Relaxed point defects in Sc2Si2O7 (P41212)

Each is one defect in a periodic cell, named by the atoms that it adds and removes. Nearby atoms may have rearranged, and its site needn't be the most stable one. Unless it was free, the lattice is the bulk crystal's, which may come from another functional.

One interstitial Si atom (O56Sc16Si17, charge +4), loosely relaxed in r2SCAN:
89
Lattice="6.365 6.365 0 -6.365 6.365 0 0 0 11.6231" pbc="T T T"
O 1.906 8.383 0.007
Si 0.877 0.982 0.373
O 1.991 5.494 0.486
O -4.475 5.903 0.76
O -0.261 10.499 0.789
O -0.439 4.233 0.875
Sc 3.902 5.498 1.276
Si 0.635 5.399 1.372
Sc -2.338 5.55 1.362
O -0.458 6.587 1.405
O 6.004 6.572 1.377
O -2.703 9.838 1.396
O -2.901 3.525 1.479
Si 2.447 8.611 1.515
Sc -0.795 8.584 1.562
Si 0.604 11.59 1.572
Sc -1.095 2.469 1.723
O 1.104 2.015 1.974
O 3.572 7.489 2.006
Si -3.664 8.779 2.105
O -2.706 7.461 2.192
O 1.122 8.614 2.424
O 1.201 5.13 2.876
O 1.106 11.373 3.054
O 4.14 5.25 3.328
O -2.318 5.173 3.431
O -1.043 2.85 3.755
O 2.747 2.906 3.764
O -1.119 9.137 3.781
Si -2.267 10.234 4.167
Si -2.272 3.827 4.334
Sc -2.171 7.053 4.298
Sc 4.057 7.145 4.315
O 2.936 9.07 4.341
O -0.256 0.46 4.407
Si 0.983 5.683 4.409
O -0.202 6.784 4.383
Si -5.428 5.734 4.517
Sc 0.885 8.755 4.511
Sc 0.796 2.339 4.603
O -4.237 6.809 4.945
O 2.163 6.677 4.977
O 0.888 4.31 5.266
O 0.882 10.745 5.389
O 4.16 4.317 5.706
O -2.01 4.395 5.823
O -2.016 7.275 6.341
O 4.342 7.201 6.388
O 0.31 2.146 6.622
O 0.375 8.505 6.636
Sc -3.982 7.271 7.125
Si -0.654 0.955 7.236
O 0.439 6.128 7.218
Si -0.637 7.332 7.199
Sc 2.34 7.272 7.157
O 2.676 2.938 7.257
Si -2.538 4.11 7.338
Si 3.776 4.133 7.288
O 2.73 9.295 7.332
Sc 0.78 4.12 7.357
O -5.908 6.15 7.356
Sc 0.809 10.442 7.4
O -3.531 5.313 7.887
O 2.793 5.322 7.877
O -1.191 10.432 8.124
O -1.172 4.073 8.201
O -1.144 7.589 8.728
O -1.169 1.286 8.772
O -3.936 7.512 9.144
O 2.241 7.546 9.263
O 1.028 3.51 9.486
O 1.061 10.037 9.602
Si 2.274 2.541 9.94
Sc -3.975 5.529 9.906
Sc 2.245 5.562 9.994
O 3.412 3.666 10.057
Si 2.198 8.921 10.117
O -2.905 3.576 10.189
O 0.206 5.862 10.203
Si -0.967 6.98 10.221
Si 5.391 7.053 10.229
Sc -0.973 10.197 10.24
Sc -0.872 4.013 10.25
O -5.888 6.349 10.526
O 4.304 5.974 10.747
O -2.166 5.976 10.789
O -0.922 8.34 11.101
O -0.629 1.939 11.293
O -4.297 8.32 11.457

One interstitial Si atom (O56Sc16Si17, charge +3, atomic moments summing to 0.8 μB), loosely relaxed in r2SCAN:
89
Lattice="6.365 6.365 0 -6.365 6.365 0 0 0 11.6231" pbc="T T T"
Si 0.875 0.984 0.375
O 2.001 5.494 0.479
O -4.473 5.903 0.754
O -0.252 10.49 0.783
O -0.409 4.239 0.857
Sc 3.903 5.505 1.286
Si 0.645 5.397 1.369
Sc -2.319 5.521 1.37
O -0.443 6.591 1.41
O 6.007 6.556 1.368
O -2.704 9.835 1.391
O -2.954 3.534 1.475
Si 2.423 8.611 1.507
Sc -0.801 8.578 1.56
Si 0.612 11.583 1.565
Sc -1.116 2.431 1.741
O 1.122 1.999 1.974
O 3.51 7.466 2.004
Si -3.654 8.775 2.114
O -2.69 7.462 2.192
O 1.102 8.619 2.422
O 1.216 5.135 2.875
O 1.11 11.366 3.049
O 4.163 5.25 3.326
O -2.337 5.193 3.443
O -1.059 2.895 3.806
O 2.762 2.908 3.761
O -1.114 9.136 3.785
Si -2.257 10.24 4.167
Sc -2.171 7.061 4.297
Sc 4.084 7.205 4.276
O -0.238 0.448 4.418
Si -2.282 3.855 4.354
Si 0.995 5.686 4.409
O -0.203 6.774 4.385
O 2.917 9.106 4.356
Si -5.419 5.724 4.514
Sc 0.887 8.744 4.509
Sc 0.782 2.328 4.573
O -4.218 6.782 4.948
O 2.163 6.699 4.966
O 0.911 4.318 5.272
O 0.873 10.738 5.386
O 4.164 4.306 5.711
O -2.021 4.428 5.843
O -2.017 7.291 6.345
O 4.342 7.205 6.386
O 0.314 2.145 6.64
O 0.376 8.506 6.64
Sc -4.001 7.279 7.111
Sc 2.349 7.272 7.135
Si -0.656 0.955 7.231
O 0.435 6.129 7.219
Si -0.638 7.334 7.2
O 2.679 2.944 7.279
Si 3.777 4.136 7.291
O 2.731 9.3 7.335
Si -2.539 4.119 7.353
Sc 0.771 4.115 7.356
O -5.913 6.145 7.35
Sc 0.814 10.445 7.398
O -3.541 5.316 7.893
O 2.799 5.33 7.875
O -1.189 10.437 8.127
O -1.177 4.074 8.216
O -1.145 7.588 8.729
O -1.172 1.27 8.769
O -3.942 7.507 9.136
O 2.243 7.543 9.253
O 1.033 3.519 9.483
O 1.052 10.027 9.596
Si 2.273 2.539 9.928
Sc -3.974 5.526 9.915
Sc 2.243 5.559 9.991
O 3.416 3.659 10.053
Si 2.191 8.914 10.112
O -2.917 3.571 10.189
O 0.212 5.87 10.203
Si -0.968 6.977 10.221
Si 5.398 7.045 10.226
Sc -0.973 10.203 10.244
Sc -0.87 4.004 10.293
O -5.889 6.326 10.519
O 4.307 5.968 10.744
O -2.164 5.975 10.79
O -0.929 8.34 11.097
O -0.613 1.928 11.277
O -4.301 8.314 11.44
O 1.883 8.371 11.619

O in place of one Sc atom (O57Sc15Si16, charge +1, atomic moments summing to 1.7 μB), loosely relaxed in r2SCAN:
88
Lattice="6.365 6.365 0 -6.365 6.365 0 0 0 11.6231" pbc="T T T"
O 2.05 8.331 0.015
O -4.382 5.379 0.498
O 2.094 5.44 0.532
O -0.487 10.649 0.797
O -0.371 4.29 0.869
O -0.435 8.019 0.99
O -0.492 6.62 1.223
Sc -2.479 5.451 1.341
Sc 4.138 5.487 1.346
Si 0.722 5.38 1.365
O 5.985 6.627 1.429
Si 0.617 11.715 1.384
O -2.679 3.43 1.464
O 3.37 3.503 1.485
Si -3.928 8.506 1.518
Si 2.645 8.577 1.49
Sc -0.805 2.272 1.593
O 3.661 7.413 2.036
O -2.971 7.363 2.11
O 1.098 2.361 2.378
O 1.374 8.644 2.514
O 1.153 5.311 2.901
O 1.176 11.505 2.907
O -2.261 5.232 3.399
O 4.081 5.206 3.415
O -1.084 2.804 3.757
O -1.082 9.192 3.947
Si -2.25 3.856 4.245
Sc -2.254 7.288 4.207
O 2.863 9.141 4.231
Sc 4.1 7.155 4.269
O -3.476 9.16 4.316
Si -2.26 10.232 4.339
O -0.237 0.457 4.394
Si -5.399 5.734 4.418
O -0.255 6.853 4.437
Sc 0.885 2.387 4.482
Si 0.939 5.773 4.456
Sc 0.787 8.773 4.545
O 2.147 6.741 5.015
O -4.215 6.759 4.951
O 0.844 4.379 5.271
O 0.883 10.755 5.323
O -2.073 4.339 5.782
O 4.281 4.488 5.835
O 4.338 7.308 6.347
O -2.028 7.27 6.388
O 0.363 2.175 6.632
O 0.346 8.541 6.687
Sc -4.009 7.292 7.129
Si -0.648 0.998 7.198
O -5.929 6.167 7.239
Si -0.651 7.35 7.228
Sc 2.351 7.295 7.165
O 2.726 2.967 7.313
Si -2.568 4.135 7.32
O 0.435 6.151 7.253
O 2.7 9.311 7.32
Sc 0.81 4.116 7.363
Si 3.814 4.164 7.356
Sc 0.793 10.505 7.395
O -3.572 5.324 7.874
O 2.804 5.34 7.931
O -1.18 4.089 8.166
O -1.176 10.462 8.21
O -1.178 1.254 8.723
O -1.116 7.61 8.801
O -4.024 7.505 9.227
O 2.253 7.51 9.263
O 1.065 3.502 9.536
O 1.026 9.912 9.6
Sc -4.105 5.532 10.026
Sc 2.316 5.514 10.022
Si 2.252 2.504 10.089
O -2.945 3.607 10.107
Si 2.219 8.89 10.108
O 3.466 3.575 10.19
Sc -0.912 3.909 10.244
O 0.26 5.79 10.2
Si -0.924 6.858 10.205
Si 5.421 7.027 10.22
O 0.242 12.294 10.173
Sc -0.891 10.418 10.338
O -2.157 5.979 10.784
O 4.237 6.011 10.755
O -0.876 2.011 11.119
O -0.67 8.222 11.174
O -4.388 8.302 11.601

O in place of one Sc atom (O57Sc15Si16, charge +3, atomic moments summing to 3.5 μB), loosely relaxed in r2SCAN:
88
Lattice="6.365 6.365 0 -6.365 6.365 0 0 0 11.6231" pbc="T T T"
O -4.34 8.348 0.023
O 2.006 8.373 0.028
O -4.356 5.324 0.503
O 2.063 5.542 0.481
O -0.522 10.765 0.81
O -0.366 4.308 0.876
O -0.436 8.028 0.953
O -0.488 6.658 1.221
Sc -2.462 5.446 1.339
Si 0.733 5.4 1.346
Sc 4.003 5.458 1.317
O -0.258 0.266 1.445
Si 0.7 11.667 1.432
O -2.667 3.43 1.465
Si 2.65 8.58 1.487
Sc -0.847 2.33 1.565
O 3.234 3.516 1.614
Si -3.934 8.444 1.584
O 3.688 7.406 1.996
O -2.977 7.291 2.137
O 1.03 2.144 2.402
O 1.421 8.679 2.55
O 1.165 5.313 2.88
O 1.222 11.496 2.944
O -2.227 5.215 3.405
O 4.1 5.199 3.364
O -1.088 2.783 3.765
O -1.088 9.168 3.949
Sc -2.252 7.248 4.203
O 2.866 9.138 4.237
O -3.509 9.198 4.174
Si -2.235 3.851 4.26
Sc 4.103 7.143 4.271
Si -2.253 10.233 4.295
O -0.25 0.423 4.406
Si 0.949 5.756 4.442
O -0.253 6.828 4.427
Sc 0.855 2.353 4.523
Si -5.391 5.731 4.453
Sc 0.782 8.758 4.555
O 2.149 6.731 4.999
O -4.218 6.775 4.969
O 0.848 4.363 5.259
O 0.889 10.741 5.334
O -2.07 4.331 5.796
O 4.246 4.492 5.789
O 4.332 7.294 6.345
O -2.025 7.257 6.376
O 0.347 2.176 6.635
O 0.352 8.536 6.683
Si -0.654 0.993 7.202
O -5.925 6.167 7.241
Sc -4.002 7.279 7.16
Si -0.65 7.35 7.222
Sc 2.348 7.284 7.17
O 2.734 2.954 7.273
Si -2.556 4.136 7.338
Si 3.806 4.169 7.319
O 0.431 6.147 7.252
O 2.718 9.303 7.319
Sc 0.813 4.114 7.372
Sc 0.804 10.498 7.394
O -3.568 5.317 7.894
O 2.795 5.329 7.914
O -1.167 4.098 8.176
O -1.183 10.475 8.175
O -1.184 1.267 8.722
O -1.133 7.63 8.788
O -4.008 7.523 9.259
O 2.25 7.521 9.265
O 1.091 3.52 9.548
O 1.019 9.913 9.592
Sc -4.101 5.533 10.026
Sc 2.311 5.543 10.002
Si 2.272 2.524 10.116
O -2.939 3.606 10.111
Si 2.216 8.899 10.111
O 3.487 3.598 10.233
Sc -0.902 3.909 10.234
O 0.248 5.807 10.193
Si -0.945 6.857 10.176
Si 5.427 7.044 10.214
O 0.251 12.312 10.164
Sc -0.892 10.482 10.259
O -2.161 5.987 10.794
O 4.241 6.034 10.765
O -0.847 2.015 11.13
O -0.722 8.239 11.181

O in place of one Sc atom (O57Sc15Si16, charge -1), loosely relaxed in r2SCAN:
88
Lattice="6.365 6.365 0 -6.365 6.365 0 0 0 11.6231" pbc="T T T"
O -4.376 8.337 0
O -4.372 5.411 0.511
O 2.037 5.567 0.517
O -0.441 10.671 0.789
O -0.404 4.362 0.902
Sc -2.473 5.496 1.339
Si 0.738 5.407 1.417
Sc 4.069 5.359 1.355
O -0.353 6.7 1.443
Si 0.612 11.756 1.375
O -2.756 3.43 1.503
O 5.984 6.661 1.457
Si 2.626 8.53 1.457
Si -3.844 8.604 1.533
Sc -0.788 2.278 1.576
O 3.43 3.524 1.56
O -0.012 8.13 1.559
O 3.624 7.39 2.046
O -3.016 7.322 2.114
O 1.115 2.371 2.376
O 1.198 8.335 2.402
O 1.236 5.238 2.935
O 1.15 11.464 2.905
O -2.246 5.211 3.403
O 4.113 5.224 3.467
O -1.08 2.785 3.756
O -1.036 9.196 3.987
Sc -2.239 7.283 4.135
Si -2.268 3.826 4.239
O 2.864 9.125 4.173
Sc 4.113 7.174 4.253
O -3.446 9.148 4.33
Si -2.233 10.225 4.346
O -0.23 0.445 4.403
Si -5.397 5.72 4.411
O -0.218 6.819 4.422
Sc 0.914 2.358 4.451
Si 0.971 5.733 4.469
Sc 0.834 8.756 4.558
O -4.214 6.75 4.922
O 2.168 6.728 5.016
O 0.868 4.336 5.277
O 0.91 10.746 5.329
O -2.07 4.32 5.776
O 4.293 4.464 5.859
O -2.037 7.243 6.235
O 4.35 7.307 6.35
O 0.379 2.151 6.648
O 0.328 8.508 6.667
O 0.462 6.112 7.141
Sc -3.966 7.284 7.13
Si -0.676 7.267 7.111
Si -0.642 0.985 7.214
O -5.925 6.149 7.248
Sc 2.361 7.275 7.163
O 2.73 2.956 7.32
Si -2.574 4.13 7.307
O 2.688 9.308 7.297
Sc 0.812 4.087 7.38
Si 3.816 4.154 7.378
Sc 0.772 10.485 7.413
O -3.564 5.327 7.861
O 2.806 5.339 7.931
O -1.185 4.071 8.147
O -1.179 10.414 8.225
O -1.316 7.334 8.591
O -1.193 1.224 8.73
O -4.051 7.541 9.235
O 2.246 7.55 9.236
O 1.01 3.509 9.542
O 1.055 9.975 9.555
Si 2.22 2.537 10.115
O -2.939 3.633 10.098
Sc -4.118 5.573 10.051
Sc 2.279 5.574 10.071
O 0.221 5.869 10.138
Si -0.979 6.973 10.144
Si 2.211 8.93 10.08
O 3.376 3.673 10.16
O 0.245 12.333 10.21
Sc -0.928 4.011 10.252
Si 5.409 7.037 10.253
Sc -0.915 10.283 10.39
O -2.141 5.98 10.803
O 4.206 6.064 10.797
O -0.849 8.368 10.859
O -0.883 2.06 11.113
O 2.031 8.376 11.603

O in place of one Sc atom (O57Sc15Si16, charge -3), loosely relaxed in r2SCAN:
88
Lattice="6.365 6.365 0 -6.365 6.365 0 0 0 11.6231" pbc="T T T"
O -4.409 5.336 0.449
O 1.982 5.657 0.586
O -0.269 4.247 0.768
O -0.504 10.674 0.766
Sc -2.519 5.504 1.334
Si 0.588 11.73 1.339
O -2.61 3.449 1.38
Si 0.629 5.436 1.422
Sc 4.033 5.386 1.352
O -0.629 6.544 1.409
O 5.984 6.659 1.405
Sc -0.794 2.284 1.533
O 3.385 3.524 1.519
Si -3.909 8.615 1.518
Si 2.633 8.639 1.476
O 3.644 7.448 2.042
O -3.238 7.259 2.089
O 1.074 2.432 2.378
O 1.414 8.859 2.429
O -0.701 7.5 2.514
O 1.158 11.55 2.864
O 1.031 5.327 2.982
O -2.265 5.19 3.422
O 4.103 5.227 3.448
O -1.023 2.83 3.775
Sc -2.166 7.324 4.012
O -1.003 9.246 4.116
Sc 4.12 7.223 4.23
Si -2.193 3.852 4.326
Sc 0.928 8.771 4.314
O -3.434 9.172 4.257
O -0.237 0.446 4.388
Sc 0.944 2.342 4.44
Si -5.378 5.746 4.382
Si -2.231 10.249 4.36
O 3.01 9.108 4.453
Si 0.962 5.714 4.558
O -0.263 6.715 4.933
O -4.219 6.793 4.895
O 2.187 6.726 4.951
O 0.958 4.29 5.312
O 0.967 10.754 5.27
O -1.94 4.417 5.839
O 4.227 4.515 5.864
O -2.102 7.391 6.177
O 4.369 7.284 6.335
O 0.442 8.476 6.647
O 0.395 2.127 6.658
Si -0.611 7.195 6.846
Sc -3.919 7.304 7.107
Si -0.624 0.947 7.194
O -5.915 6.108 7.224
O 0.569 6.073 7.192
Sc 2.374 7.303 7.151
Si -2.52 4.154 7.342
O 2.758 9.33 7.316
Sc 0.807 10.427 7.344
O 2.724 2.985 7.35
Sc 0.832 4.074 7.417
Si 3.826 4.169 7.395
O -3.53 5.347 7.851
O 2.868 5.366 7.989
O -1.147 4.057 8.192
O -1.153 10.373 8.198
O -1.27 7.221 8.412
O 5.168 7.549 8.702
O -4.045 7.547 9.226
O 2.246 7.56 9.227
O 1.021 3.513 9.545
O 1.075 9.985 9.528
Sc -4.124 5.55 10.009
Si -0.983 6.946 9.987
Si 2.219 2.538 10.111
O -2.931 3.632 10.062
Sc 2.257 5.595 10.096
O 0.225 5.858 10.111
Si 2.218 8.932 10.083
O 3.379 3.669 10.178
Si 5.393 7.015 10.231
O 0.226 12.312 10.179
Sc -0.921 4.009 10.296
Sc -0.902 10.259 10.38
O -2.153 5.98 10.701
O -0.819 8.339 10.709
O 4.181 6.069 10.795
O -0.89 2.035 11.068
O 1.937 1.97 11.605
O 2.065 8.39 11.598

O in place of one Sc atom (O57Sc15Si16, charge +2, atomic moments summing to 2.6 μB), loosely relaxed in r2SCAN:
88
Lattice="6.365 6.365 0 -6.365 6.365 0 0 0 11.6231" pbc="T T T"
O 2.041 8.336 0.025
O -4.373 5.366 0.5
O 2.099 5.44 0.525
O -0.49 10.678 0.795
O -0.369 4.295 0.868
O -0.451 8.021 0.98
O -0.485 6.628 1.223
Sc -2.473 5.451 1.331
Sc 4.113 5.483 1.341
Si 0.729 5.379 1.358
O 6.019 6.629 1.438
Si 0.641 11.705 1.393
O -2.672 3.431 1.47
O 3.341 3.511 1.493
Si -3.931 8.495 1.52
Si 2.647 8.58 1.494
Sc -0.814 2.299 1.583
O 3.672 7.413 2.029
O -2.968 7.359 2.111
O 1.085 2.316 2.386
O 1.39 8.664 2.533
O 1.155 5.306 2.896
O 1.187 11.511 2.913
O -2.257 5.235 3.399
O 4.091 5.207 3.408
O -1.087 2.805 3.762
O -1.092 9.189 3.944
Si -2.249 3.86 4.248
Sc -2.262 7.275 4.207
O 2.86 9.146 4.23
Sc 4.098 7.163 4.275
O -3.492 9.179 4.293
Si -2.263 10.239 4.338
O -0.241 0.453 4.388
Si -5.402 5.736 4.426
O -0.262 6.843 4.422
Sc 0.871 2.376 4.501
Si 0.941 5.769 4.451
Sc 0.786 8.769 4.554
O 2.143 6.742 5.006
O -4.217 6.761 4.952
O 0.845 4.377 5.269
O 0.879 10.75 5.318
O -2.077 4.341 5.785
O 4.275 4.493 5.83
O 4.338 7.304 6.347
O -2.027 7.261 6.38
O 0.36 2.176 6.635
O 0.342 8.54 6.682
Sc -4.008 7.285 7.142
Si -0.648 0.996 7.199
O -5.927 6.164 7.232
Si -0.652 7.347 7.227
Sc 2.354 7.29 7.171
O 2.736 2.958 7.311
Si -2.567 4.135 7.325
O 0.435 6.149 7.251
O 2.703 9.307 7.32
Sc 0.811 4.114 7.375
Si 3.815 4.164 7.352
Sc 0.799 10.5 7.399
O -3.575 5.319 7.88
O 2.801 5.334 7.93
O -1.178 4.09 8.168
O -1.174 10.471 8.203
O -1.178 1.253 8.724
O -1.122 7.615 8.796
O -4.023 7.504 9.234
O 2.257 7.51 9.269
O 1.069 3.506 9.533
O 1.027 9.908 9.599
Sc -4.103 5.529 10.025
Sc 2.317 5.518 10.017
Si 2.253 2.506 10.089
O -2.941 3.605 10.115
Si 2.221 8.889 10.115
O 3.471 3.573 10.193
Sc -0.908 3.909 10.24
O 0.262 5.795 10.2
Si -0.929 6.854 10.194
Si 5.425 7.028 10.219
O 0.243 12.292 10.172
Sc -0.894 10.429 10.306
O -2.158 5.985 10.791
O 4.242 6.013 10.765
O -0.873 2.008 11.126
O -0.676 8.224 11.173
O -4.393 8.314 11.606

O in place of one Sc atom (O57Sc15Si16, charge -2, atomic moments summing to 0.9 μB), loosely relaxed in r2SCAN:
88
Lattice="6.365 6.365 0 -6.365 6.365 0 0 0 11.6231" pbc="T T T"
O 2.018 8.382 0.007
O -4.403 5.368 0.475
O 1.989 5.591 0.533
O -0.367 4.267 0.821
O -0.484 10.67 0.784
Sc -2.518 5.438 1.324
O -0.556 6.571 1.261
Si 0.662 5.396 1.397
Sc 4.047 5.372 1.356
O 5.991 6.651 1.446
Si 0.596 11.73 1.364
O -2.741 3.416 1.507
O 3.399 3.521 1.544
Si 2.565 8.544 1.526
Si -3.876 8.601 1.517
Sc -0.825 2.261 1.562
O 3.652 7.403 2.034
O -0.717 7.751 2.025
O -3.112 7.281 2.101
O 1.095 2.385 2.367
O 1.296 8.492 2.49
O 1.118 5.297 2.927
O 1.175 11.487 2.888
O -2.188 5.223 3.403
O 4.099 5.236 3.461
O -1.021 2.817 3.764
O -1.01 9.244 4.03
Sc -2.163 7.333 4.072
Sc 4.126 7.215 4.241
Si -2.186 3.862 4.287
O -3.424 9.162 4.301
O -0.213 0.449 4.393
Sc 0.945 2.357 4.436
Si -5.366 5.736 4.396
Sc 0.919 8.78 4.432
O 2.983 9.144 4.354
Si -2.224 10.251 4.356
Si 0.987 5.751 4.489
O -0.195 6.835 4.568
O -4.189 6.774 4.901
O 2.21 6.721 5.005
O 0.927 4.336 5.272
O 0.951 10.764 5.314
O -1.962 4.403 5.81
O 4.277 4.496 5.865
O -2.03 7.314 6.205
O 4.375 7.302 6.346
O 0.396 2.152 6.647
O 0.39 8.509 6.681
O 0.485 6.111 7.138
Sc -3.929 7.298 7.11
Si -0.649 7.279 7.061
Si -0.62 0.978 7.207
O -5.899 6.148 7.243
Sc 2.376 7.302 7.157
O 2.738 2.974 7.327
Si -2.531 4.151 7.313
O 2.739 9.329 7.294
Sc 0.825 4.095 7.378
Si 3.824 4.172 7.386
Sc 0.803 10.472 7.385
O -3.531 5.342 7.853
O 2.82 5.356 7.949
O -1.158 4.061 8.169
O -1.163 10.414 8.215
O -1.315 7.303 8.547
O -1.188 1.21 8.719
O -4.055 7.541 9.218
O 2.239 7.559 9.241
O 1.021 3.511 9.535
O 1.072 9.984 9.546
Sc -4.126 5.559 10.025
Si 2.222 2.533 10.103
O -2.936 3.621 10.111
Sc 2.263 5.579 10.081
O 0.213 5.851 10.118
Si -0.983 6.959 10.107
Si 2.205 8.926 10.114
O 3.382 3.664 10.16
Si 5.398 7.02 10.242
O 0.231 12.316 10.193
Sc -0.925 3.99 10.262
Sc -0.905 10.27 10.393
O -2.164 5.98 10.758
O 4.187 6.063 10.794
O -0.802 8.355 10.808
O -0.886 2.036 11.095
O -4.389 8.323 11.604

O in place of one Si atom (O57Sc16Si15, charge +2), loosely relaxed in r2SCAN:
88
Lattice="6.365 6.365 0 -6.365 6.365 0 0 0 11.6231" pbc="T T T"
O 1.949 8.393 0.001
O -4.382 5.498 0.518
O 1.964 5.492 0.523
O -0.408 4.243 0.804
O -0.373 10.596 0.817
Sc -2.419 5.437 1.316
Sc 3.968 5.457 1.326
Si 0.596 5.42 1.392
O -0.486 6.629 1.367
O 5.883 6.61 1.43
Si 0.62 11.789 1.398
Sc -0.847 2.277 1.544
O -2.76 3.416 1.495
Si -3.847 8.603 1.513
Si 2.51 8.59 1.519
Sc -0.809 8.66 1.537
O -2.739 9.783 1.484
O -2.861 7.396 2.077
O 3.516 7.398 2.064
O 1.141 2.319 2.367
O 1.143 8.649 2.387
O -5.165 5.195 2.907
O 1.096 5.172 2.928
O -2.298 5.194 3.395
O 4.071 5.189 3.42
O -1.063 2.814 3.735
O -1.063 9.133 3.688
Sc -2.282 7.164 4.121
Sc 4.1 7.166 4.196
Si -2.232 10.158 4.232
Si -2.254 3.825 4.269
O -3.44 9.078 4.332
O 2.931 9.082 4.347
O -0.185 0.463 4.413
Sc 0.877 2.39 4.421
Si -5.376 5.708 4.442
Si 0.921 5.718 4.456
O -0.285 6.808 4.483
Sc 0.899 8.704 4.474
O -4.151 6.678 5.042
O 2.145 6.681 4.982
O 0.879 10.689 5.286
O 0.79 4.377 5.365
O -2.037 4.445 5.771
O -1.942 10.644 5.768
O 4.36 7.309 6.268
O 0.373 2.036 6.634
O -1.98 7.283 6.555
O 0.645 8.384 6.653
Sc 2.482 7.445 7.131
Si -0.69 0.894 7.187
Sc -4.174 7.281 7.199
O 2.658 3.006 7.298
Si 3.904 4.004 7.259
Si -2.553 4.273 7.297
O -5.99 6.054 7.257
Sc 0.668 3.875 7.385
O -0.981 7.143 7.404
O 2.779 9.404 7.36
Sc 0.808 10.385 7.375
O 1.778 5.556 7.842
O -3.572 5.42 7.859
O 3.239 5.458 7.908
O -1.183 4.256 8.16
O -1.141 10.257 8.162
O -1.428 7.633 8.632
O 5.139 7.58 8.689
O -4.109 7.555 9.243
O 2.351 7.594 9.25
O 0.931 3.476 9.543
O 1.029 9.962 9.563
Si 2.175 2.564 10.11
O -2.967 3.691 10.14
O 3.346 3.688 10.08
Sc -4.158 5.572 10.071
Sc 2.234 5.618 10.067
O 0.197 5.964 10.078
Si 2.216 8.948 10.116
Si 5.358 7.036 10.224
O 0.185 12.306 10.178
Sc -0.952 4.002 10.298
Si -0.991 6.997 10.264
Sc -0.95 10.421 10.283
O -2.183 6.023 10.771
O 4.191 6.009 10.786
O -0.947 8.419 10.988
O -0.954 2.032 11.09
O 1.98 2.005 11.621

O in place of one Si atom (O57Sc16Si15, charge -2), loosely relaxed in r2SCAN:
88
Lattice="6.365 6.365 0 -6.365 6.365 0 0 0 11.6231" pbc="T T T"
O 1.989 2.002 0.006
O 1.935 8.441 0.039
O -4.389 5.493 0.509
O 1.972 5.485 0.459
O -0.411 4.225 0.837
O -0.386 10.577 0.801
Si 0.617 5.423 1.33
Sc -2.417 5.451 1.336
Sc 3.92 5.45 1.265
O -0.49 6.611 1.39
O 5.867 6.595 1.398
Si 0.6 11.776 1.359
O -2.759 3.422 1.539
Si -3.842 8.583 1.526
Sc -0.809 8.637 1.526
Si 2.501 8.602 1.55
O -2.746 9.77 1.482
Sc -0.852 2.263 1.565
O -2.848 7.395 2.091
O 3.516 7.399 2.055
O 1.144 2.291 2.372
O 1.129 8.643 2.394
O -5.194 5.198 2.868
O 1.15 5.18 2.86
O -2.329 5.197 3.442
O 4.078 5.167 3.392
O -1.052 2.832 3.739
O -1.073 9.129 3.72
Sc 4.07 7.153 4.239
O -0.247 0.452 4.341
Si -2.247 3.824 4.309
Sc -2.257 7.176 4.285
O 2.947 9.076 4.33
Si -2.221 10.177 4.281
Si -5.416 5.727 4.396
Si 0.93 5.693 4.395
O -0.276 6.765 4.41
O -3.441 9.107 4.351
Sc 0.889 2.35 4.465
Sc 0.893 8.687 4.558
O 2.166 6.622 4.925
O -4.238 6.743 4.953
O 0.889 10.724 5.236
O 0.778 4.337 5.262
O -2.029 4.417 5.821
O -1.931 10.709 5.786
O 4.372 7.38 6.261
O -2.156 7.389 6.453
O 0.771 8.445 6.496
O 0.406 2.046 6.614
Si -0.677 0.902 7.192
O -5.992 6.045 7.24
Sc -4.112 7.344 7.203
Sc 2.392 7.301 7.185
Sc 0.864 10.263 7.317
O 2.682 3.161 7.36
Sc 0.717 4.043 7.361
Si -2.533 4.24 7.37
Si 3.975 4.165 7.353
O -1.23 6.776 7.368
O 2.838 9.365 7.461
O 1.22 5.788 7.834
O -3.559 5.415 7.887
O 3.615 5.584 8.028
O -1.035 10.093 8.143
O -1.176 4.151 8.229
O -1.386 7.543 8.624
O -1.107 1.31 8.716
O -4.138 7.567 9.251
O 2.369 7.615 9.315
O 0.983 3.528 9.584
O 1.071 9.985 9.599
Sc 2.207 5.59 9.768
Sc -4.156 5.557 10.029
Si 2.195 2.572 10.115
O 3.388 3.655 10.105
O -2.943 3.699 10.226
O 0.155 5.926 10.245
Si -1.037 6.987 10.171
Si 5.354 7.034 10.214
Si 2.238 8.966 10.151
Sc -0.941 10.392 10.188
O 0.187 12.306 10.195
Sc -0.921 4.015 10.293
O -2.222 6.035 10.805
O 4.183 6.016 10.769
O -0.943 8.393 10.973
O -0.945 2.019 11.12
